Relaxed surfaces of HgTe (F-43m)

Miller indices refer to the conventional cell with roughly a = 6.5 Å. A slab's termination, or an adsorbate's site, needn't be the most stable one. Unless it was free, the lattice is the bulk crystal's, which may come from another functional.

A (100) slab (6 Hg and 6 Te atoms), relaxed in r2SCAN+rVV10 with the first 7 atoms held:
12
Lattice="6.5257 0 0 0 6.5257 0 0 0 24.0486" pbc="T T F"
Hg 0 0 7.298
Te 1.882 1.84 7.425
Te 4.643 4.686 7.425
Hg 0 3.263 9.064
Hg 3.263 0 9.18
Te 4.949 1.631 10.774
Te 1.577 4.894 10.774
Hg 3.268 3.269 12.369
Hg 0.006 0.006 12.484
Te 1.885 1.429 14.125
Te 4.647 5.107 14.126
Hg 6.523 3.261 14.251

A (100) slab with CO2H added as an adsorbate (1 C, 1 H, 6 Hg, 2 O and 6 Te atoms), relaxed in r2SCAN+rVV10 with the first 7 atoms held:
16
Lattice="6.5257 0 0 0 6.5257 0 0 0 24.0486" pbc="T T F"
Hg 0 0 7.298
Te 1.882 1.84 7.425
Te 4.643 4.686 7.425
Hg 0 3.263 9.064
Hg 3.263 0 9.18
Te 4.949 1.631 10.774
Te 1.577 4.894 10.774
Hg 3.126 3.104 12.352
Hg 6.483 6.491 12.513
Te 4.515 5.083 14.056
Te 1.767 1.414 14.155
Hg 6.485 3.328 14.458
O 5.536 6.346 15.89
O 0.642 4.809 16.269
C 0.018 5.86 16.488
H 0.377 6.492 17.326

A (100) slab with CO2H added as an adsorbate (1 C, 1 H, 6 Hg, 2 O and 6 Te atoms), relaxed in r2SCAN+rVV10 with the first 7 atoms held:
16
Lattice="6.5257 0 0 0 6.5257 0 0 0 24.0486" pbc="T T F"
Hg 0 0 7.298
Te 1.882 1.84 7.425
Te 4.643 4.686 7.425
Hg 0 3.263 9.064
Hg 3.263 0 9.18
Te 4.949 1.631 10.774
Te 1.577 4.894 10.774
Hg 3.228 3.22 12.399
Hg 6.337 6.362 12.463
Te 1.847 1.258 14.014
Te 4.626 4.961 14.172
Hg 0.055 3.19 14.447
O 3.075 2.27 15.884
O 1.497 3.855 16.291
C 2.562 3.25 16.502
H 3.18 3.607 17.351
